Relaxed structures from a DFT study of these cases:
- the reaction BuSH → SBu* + H* (by S-H scission; BuSH = butanethiol) on bare Pt(111)
- the reaction BuSH → C4H9S* + H* (by C-H scission; BuSH = butanethiol) on bare Pt(111)
- butanethiol adsorbed on bare Pt(111)

They can include metastable forms and reference structures, such as a clean host or a free molecule. Learned potentials proposed many of the starting structures, and made any amorphous part.

A slab (C4H10Pt64S), relaxed in r2SCAN+rVV10 with the first 32 atoms held:
79
Lattice="11.1024 0 0 -5.5512 9.615 0 0 0 27.5" pbc="T T F"
Pt 0 1.602 6
Pt 2.776 1.602 6
Pt 5.551 1.602 6
Pt 8.327 1.602 6
Pt -1.388 4.006 6
Pt 1.388 4.006 6
Pt 4.163 4.006 6
Pt 6.939 4.006 6
Pt -2.776 6.41 6
Pt 0 6.41 6
Pt 2.776 6.41 6
Pt 5.551 6.41 6
Pt -4.163 8.814 6
Pt -1.388 8.814 6
Pt 1.388 8.814 6
Pt 4.163 8.814 6
Pt 1.388 0.801 8.266
Pt 4.163 0.801 8.266
Pt 6.939 0.801 8.266
Pt 9.715 0.801 8.266
Pt 0 3.205 8.266
Pt 2.776 3.205 8.266
Pt 5.551 3.205 8.266
Pt 8.327 3.205 8.266
Pt -1.388 5.609 8.266
Pt 1.388 5.609 8.266
Pt 4.163 5.609 8.266
Pt 6.939 5.609 8.266
Pt -2.776 8.012 8.266
Pt 0 8.012 8.266
Pt 2.776 8.012 8.266
Pt 5.551 8.012 8.266
Pt -1.384 2.401 10.508
Pt 1.394 2.4 10.497
Pt 4.163 2.403 10.502
Pt 6.94 2.4 10.509
Pt -2.772 4.809 10.507
Pt 0 4.806 10.507
Pt 2.777 4.828 10.546
Pt 5.557 4.806 10.506
Pt -4.162 7.211 10.503
Pt -1.382 7.213 10.503
Pt 1.404 7.203 10.544
Pt -2.772 9.611 10.51
Pt 0.001 9.609 10.502
Pt 2.778 9.614 10.51
Pt 5.554 9.607 10.503
Pt 4.15 7.2 10.551
Pt 0.004 1.595 12.794
Pt 2.776 1.589 12.793
Pt 5.56 1.591 12.793
Pt 8.335 1.602 12.795
Pt -1.388 3.998 12.795
Pt 1.372 3.97 12.77
Pt 4.195 3.976 12.77
Pt 6.958 3.999 12.793
Pt -2.766 6.407 12.794
Pt -0.025 6.405 12.786
Pt 5.593 6.41 12.786
Pt -4.153 8.81 12.797
Pt -1.387 8.81 12.8
Pt 1.377 8.835 12.786
Pt 4.186 8.837 12.788
Pt 2.782 6.403 12.934
H 4.208 4.089 15.033
S 2.741 6.523 15.205
H 1.654 4.38 15.301
H 5.209 1.812 15.419
H 1.492 7.011 15.394
H 2.735 2.182 15.537
C 2.41 4.866 15.928
C 3.681 4.045 16.01
C 3.397 2.58 16.32
C 4.671 1.752 16.375
H 4.452 0.699 16.56
H 4.37 4.477 16.742
H 1.989 5.064 16.918
H 5.347 2.108 17.158
H 2.848 2.499 17.265

A slab (C4H10Pt64S), relaxed in r2SCAN+rVV10 with the first 32 atoms held:
79
Lattice="11.1024 0 0 -5.5512 9.615 0 0 0 27.5" pbc="T T F"
Pt 0 1.602 6
Pt 2.776 1.602 6
Pt 5.551 1.602 6
Pt 8.327 1.602 6
Pt -1.388 4.006 6
Pt 1.388 4.006 6
Pt 4.163 4.006 6
Pt 6.939 4.006 6
Pt -2.776 6.41 6
Pt 0 6.41 6
Pt 2.776 6.41 6
Pt 5.551 6.41 6
Pt -4.163 8.814 6
Pt -1.388 8.814 6
Pt 1.388 8.814 6
Pt 4.163 8.814 6
Pt 1.388 0.801 8.266
Pt 4.163 0.801 8.266
Pt 6.939 0.801 8.266
Pt 9.715 0.801 8.266
Pt 0 3.205 8.266
Pt 2.776 3.205 8.266
Pt 5.551 3.205 8.266
Pt 8.327 3.205 8.266
Pt -1.388 5.609 8.266
Pt 1.388 5.609 8.266
Pt 4.163 5.609 8.266
Pt 6.939 5.609 8.266
Pt -2.776 8.012 8.266
Pt 0 8.012 8.266
Pt 2.776 8.012 8.266
Pt 5.551 8.012 8.266
Pt -1.386 2.403 10.502
Pt 1.383 2.399 10.498
Pt 4.159 2.401 10.509
Pt 6.938 2.4 10.507
Pt -0.001 4.827 10.546
Pt 2.776 4.806 10.507
Pt 5.547 4.809 10.507
Pt 8.321 4.807 10.504
Pt -4.164 7.212 10.503
Pt -1.373 7.201 10.55
Pt 1.373 7.202 10.545
Pt 4.157 7.213 10.504
Pt -2.778 9.607 10.504
Pt -0.002 9.613 10.51
Pt 2.776 9.609 10.502
Pt 5.549 9.61 10.511
Pt 0.001 1.587 12.793
Pt 2.771 1.595 12.796
Pt 5.542 1.602 12.793
Pt 8.319 1.59 12.793
Pt -1.416 3.974 12.768
Pt 1.405 3.969 12.772
Pt 4.164 3.999 12.797
Pt 6.923 3.998 12.79
Pt -2.815 6.41 12.784
Pt 2.803 6.406 12.788
Pt 5.544 6.407 12.794
Pt -4.172 8.81 12.8
Pt -1.41 8.836 12.788
Pt 1.399 8.836 12.786
Pt 4.164 8.81 12.801
Pt -0.003 6.402 12.934
H -1.46 4.106 15.05
S 0.025 6.523 15.205
H 1.103 4.375 15.302
H 8.62 1.846 15.446
H 1.27 7.017 15.404
H 0.009 2.189 15.523
C 0.352 4.867 15.932
C -0.923 4.052 16.02
C -0.641 2.584 16.318
C 9.184 1.759 16.384
H 9.406 0.701 16.534
H -1.602 4.483 16.763
H 0.778 5.066 16.919
H 8.533 2.094 17.195
H -0.079 2.493 17.254

A slab (C4H10Pt64S), relaxed in r2SCAN+rVV10 with the first 32 atoms held:
79
Lattice="11.1024 0 0 -5.5512 9.615 0 0 0 27.5" pbc="T T F"
Pt 0 1.602 6
Pt 2.776 1.602 6
Pt 5.551 1.602 6
Pt 8.327 1.602 6
Pt -1.388 4.006 6
Pt 1.388 4.006 6
Pt 4.163 4.006 6
Pt 6.939 4.006 6
Pt -2.776 6.41 6
Pt 0 6.41 6
Pt 2.776 6.41 6
Pt 5.551 6.41 6
Pt -4.163 8.814 6
Pt -1.388 8.814 6
Pt 1.388 8.814 6
Pt 4.163 8.814 6
Pt 1.388 0.801 8.266
Pt 4.163 0.801 8.266
Pt 6.939 0.801 8.266
Pt 9.715 0.801 8.266
Pt 0 3.205 8.266
Pt 2.776 3.205 8.266
Pt 5.551 3.205 8.266
Pt 8.327 3.205 8.266
Pt -1.388 5.609 8.266
Pt 1.388 5.609 8.266
Pt 4.163 5.609 8.266
Pt 6.939 5.609 8.266
Pt -2.776 8.012 8.266
Pt 0 8.012 8.266
Pt 2.776 8.012 8.266
Pt 5.551 8.012 8.266
Pt 0.006 0.004 10.501
Pt 2.773 0.004 10.504
Pt 5.548 0.001 10.507
Pt 8.329 0.002 10.509
Pt -1.388 2.406 10.51
Pt 1.39 2.423 10.547
Pt 4.165 2.403 10.507
Pt 6.939 2.409 10.508
Pt -2.771 4.813 10.504
Pt 0.016 4.799 10.549
Pt 2.759 4.798 10.545
Pt 5.552 4.813 10.499
Pt -4.16 7.215 10.51
Pt -1.389 7.21 10.503
Pt 1.385 7.215 10.506
Pt 4.166 7.21 10.5
Pt -0.014 1.581 12.782
Pt 2.794 1.581 12.788
Pt 5.558 1.604 12.795
Pt 8.322 1.61 12.795
Pt -1.418 4.013 12.791
Pt 4.202 4.007 12.774
Pt 6.943 4.014 12.795
Pt -2.777 6.419 12.799
Pt -0.019 6.442 12.788
Pt 5.564 6.415 12.792
Pt 2.79 6.45 12.767
Pt -4.16 8.816 12.798
Pt -1.387 8.819 12.794
Pt 1.385 8.83 12.792
Pt 4.168 8.825 12.792
Pt 1.389 4.02 12.935
H 2.707 6.418 14.985
S 1.3 3.859 15.199
H 3.639 4.042 15.404
H 4.192 8.419 15.391
H 0.509 4.909 15.526
H 5.06 6.069 15.591
C 2.832 4.512 15.977
C 2.959 6.02 15.991
C 4.368 6.48 16.34
C 4.484 7.997 16.363
H 5.508 8.315 16.559
H 2.224 6.456 16.678
H 2.834 4.093 16.987
H 3.833 8.437 17.122
H 4.669 6.062 17.308

A slab (C4H10Pt64S), relaxed in r2SCAN+rVV10 with the first 32 atoms held:
79
Lattice="11.1024 0 0 -5.5512 9.615 0 0 0 27.5" pbc="T T F"
Pt 0 1.602 6
Pt 2.776 1.602 6
Pt 5.551 1.602 6
Pt 8.327 1.602 6
Pt -1.388 4.006 6
Pt 1.388 4.006 6
Pt 4.163 4.006 6
Pt 6.939 4.006 6
Pt -2.776 6.41 6
Pt 0 6.41 6
Pt 2.776 6.41 6
Pt 5.551 6.41 6
Pt -4.163 8.814 6
Pt -1.388 8.814 6
Pt 1.388 8.814 6
Pt 4.163 8.814 6
Pt 1.388 0.801 8.266
Pt 4.163 0.801 8.266
Pt 6.939 0.801 8.266
Pt 9.715 0.801 8.266
Pt 0 3.205 8.266
Pt 2.776 3.205 8.266
Pt 5.551 3.205 8.266
Pt 8.327 3.205 8.266
Pt -1.388 5.609 8.266
Pt 1.388 5.609 8.266
Pt 4.163 5.609 8.266
Pt 6.939 5.609 8.266
Pt -2.776 8.012 8.266
Pt 0 8.012 8.266
Pt 2.776 8.012 8.266
Pt 5.551 8.012 8.266
Pt 2.775 0.002 10.5
Pt 11.095 0.003 10.501
Pt 1.383 2.404 10.51
Pt 4.158 2.4 10.499
Pt 6.938 2.405 10.507
Pt 9.712 2.399 10.504
Pt 0 4.807 10.503
Pt 2.768 4.809 10.503
Pt 5.546 4.805 10.508
Pt 8.326 4.804 10.507
Pt -1.392 7.207 10.507
Pt 1.386 7.228 10.549
Pt 4.161 7.209 10.511
Pt 6.935 7.212 10.51
Pt 0.017 9.604 10.546
Pt 2.759 9.606 10.545
Pt -0.004 1.603 12.797
Pt 2.762 1.609 12.794
Pt 5.527 1.635 12.774
Pt 8.334 1.627 12.786
Pt -1.394 4.002 12.793
Pt 1.379 3.999 12.798
Pt 4.153 4.006 12.795
Pt 6.931 4.01 12.795
Pt -2.792 6.397 12.794
Pt -0.021 6.376 12.788
Pt 2.783 6.379 12.79
Pt 5.545 6.401 12.796
Pt -4.178 8.81 12.793
Pt -1.433 8.804 12.768
Pt 4.187 8.811 12.781
Pt 1.372 8.807 12.933
H -1.346 8.728 14.983
S 1.574 8.83 15.196
H 5.767 1.127 15.402
H -3.832 8.975 15.404
H 1.088 7.612 15.538
H 3.29 1.303 15.605
C 5.778 0.193 15.976
C -1.131 9.141 15.991
C 3.301 0.495 16.351
C -3.607 9.424 16.381
H 1.144 0.518 16.603
H -1.123 8.283 16.672
H 6.139 0.411 16.985
H -3.636 8.626 17.127
H 3.511 0.965 17.319

A slab (C4H10Pt64S), relaxed in r2SCAN+rVV10 with the first 32 atoms held:
79
Lattice="11.1024 0 0 -5.5512 9.615 0 0 0 27.5" pbc="T T F"
Pt 0 1.602 6
Pt 2.776 1.602 6
Pt 5.551 1.602 6
Pt 8.327 1.602 6
Pt -1.388 4.006 6
Pt 1.388 4.006 6
Pt 4.163 4.006 6
Pt 6.939 4.006 6
Pt -2.776 6.41 6
Pt 0 6.41 6
Pt 2.776 6.41 6
Pt 5.551 6.41 6
Pt -4.163 8.814 6
Pt -1.388 8.814 6
Pt 1.388 8.814 6
Pt 4.163 8.814 6
Pt 1.388 0.801 8.266
Pt 4.163 0.801 8.266
Pt 6.939 0.801 8.266
Pt 9.715 0.801 8.266
Pt 0 3.205 8.266
Pt 2.776 3.205 8.266
Pt 5.551 3.205 8.266
Pt 8.327 3.205 8.266
Pt -1.388 5.609 8.266
Pt 1.388 5.609 8.266
Pt 4.163 5.609 8.266
Pt 6.939 5.609 8.266
Pt -2.776 8.012 8.266
Pt 0 8.012 8.266
Pt 2.776 8.012 8.266
Pt 5.551 8.012 8.266
Pt 0.004 0.005 10.498
Pt 8.32 0.006 10.499
Pt -1.39 2.42 10.516
Pt 1.389 2.404 10.501
Pt 4.162 2.394 10.481
Pt 6.935 2.403 10.501
Pt -2.77 4.817 10.523
Pt -0.008 4.817 10.524
Pt 2.766 4.823 10.52
Pt 5.553 4.822 10.518
Pt -1.386 7.208 10.523
Pt 4.159 7.211 10.531
Pt -2.776 9.599 10.496
Pt 0.002 9.599 10.499
Pt 1.414 7.188 10.58
Pt 6.913 7.19 10.57
Pt 4.152 3.93 12.712
Pt -0.001 1.618 12.799
Pt 2.765 1.595 12.791
Pt 5.555 1.597 12.795
Pt 8.322 1.619 12.804
Pt -1.389 3.974 12.847
Pt 1.383 3.985 12.78
Pt 6.937 3.989 12.769
Pt -2.792 6.448 12.845
Pt -1.388 8.848 12.799
Pt -4.143 8.86 12.797
Pt 1.367 8.855 12.801
Pt 4.16 8.897 12.759
Pt 0.016 6.443 12.852
Pt 2.737 6.446 12.931
Pt 5.591 6.459 12.9
H -1.39 5.62 13.718
S 4.191 6.479 14.705
H 3.799 4.097 14.977
H 6.331 4.601 15.111
C 4.264 4.874 15.607
H 5.303 2.394 15.681
H 7.773 2.681 15.731
C 5.68 4.481 15.993
C 5.764 3.028 16.451
H 3.617 5.025 16.476
C 7.207 2.592 16.664
H 6.072 5.158 16.76
H 7.263 1.552 16.988
H 5.179 2.886 17.366
H 7.703 3.21 17.416

A slab (C4H10Pt64S), relaxed in r2SCAN+rVV10 with the first 32 atoms held:
79
Lattice="11.1024 0 0 -5.5512 9.615 0 0 0 27.5" pbc="T T F"
Pt 0 1.602 6
Pt 2.776 1.602 6
Pt 5.551 1.602 6
Pt 8.327 1.602 6
Pt -1.388 4.006 6
Pt 1.388 4.006 6
Pt 4.163 4.006 6
Pt 6.939 4.006 6
Pt -2.776 6.41 6
Pt 0 6.41 6
Pt 2.776 6.41 6
Pt 5.551 6.41 6
Pt -4.163 8.814 6
Pt -1.388 8.814 6
Pt 1.388 8.814 6
Pt 4.163 8.814 6
Pt 1.388 0.801 8.266
Pt 4.163 0.801 8.266
Pt 6.939 0.801 8.266
Pt 9.715 0.801 8.266
Pt 0 3.205 8.266
Pt 2.776 3.205 8.266
Pt 5.551 3.205 8.266
Pt 8.327 3.205 8.266
Pt -1.388 5.609 8.266
Pt 1.388 5.609 8.266
Pt 4.163 5.609 8.266
Pt 6.939 5.609 8.266
Pt -2.776 8.012 8.266
Pt 0 8.012 8.266
Pt 2.776 8.012 8.266
Pt 5.551 8.012 8.266
Pt 0 0.001 10.503
Pt 5.556 0.009 10.5
Pt 8.326 0.005 10.492
Pt -1.387 2.407 10.502
Pt 1.392 2.419 10.511
Pt 4.167 2.408 10.497
Pt 6.934 2.437 10.541
Pt 0 4.815 10.518
Pt 2.779 4.812 10.518
Pt 8.309 4.8 10.549
Pt -1.377 7.207 10.501
Pt 1.393 7.215 10.512
Pt 4.174 7.193 10.542
Pt 6.927 7.208 10.535
Pt -2.772 9.613 10.497
Pt 5.571 4.82 10.577
Pt 0.007 1.604 12.788
Pt 2.783 1.601 12.79
Pt 5.549 1.598 12.792
Pt 8.328 1.599 12.784
Pt -1.381 4.004 12.779
Pt 1.395 3.966 12.831
Pt 4.171 3.977 12.773
Pt -2.739 6.431 12.774
Pt -0.027 6.449 12.835
Pt 2.782 6.445 12.817
Pt -4.144 8.848 12.784
Pt -1.383 8.83 12.792
Pt 1.387 8.85 12.789
Pt 4.155 8.852 12.781
Pt 5.556 6.428 12.906
Pt 6.967 3.984 13.021
H 1.386 5.606 13.69
H -1.45 3.79 15.059
C 6.816 3.978 15.104
H 5.791 3.615 15.246
S 5.525 6.421 15.173
H 7.753 2.056 15.295
H -3.245 5.878 15.373
H 6.101 7.613 15.458
C 6.937 5.377 15.687
C 7.763 3.018 15.823
C -1.909 3.493 16.019
H -1.288 2.696 16.43
H -1.842 4.355 16.686
H 7.319 2.818 16.81
H 6.897 5.34 16.783
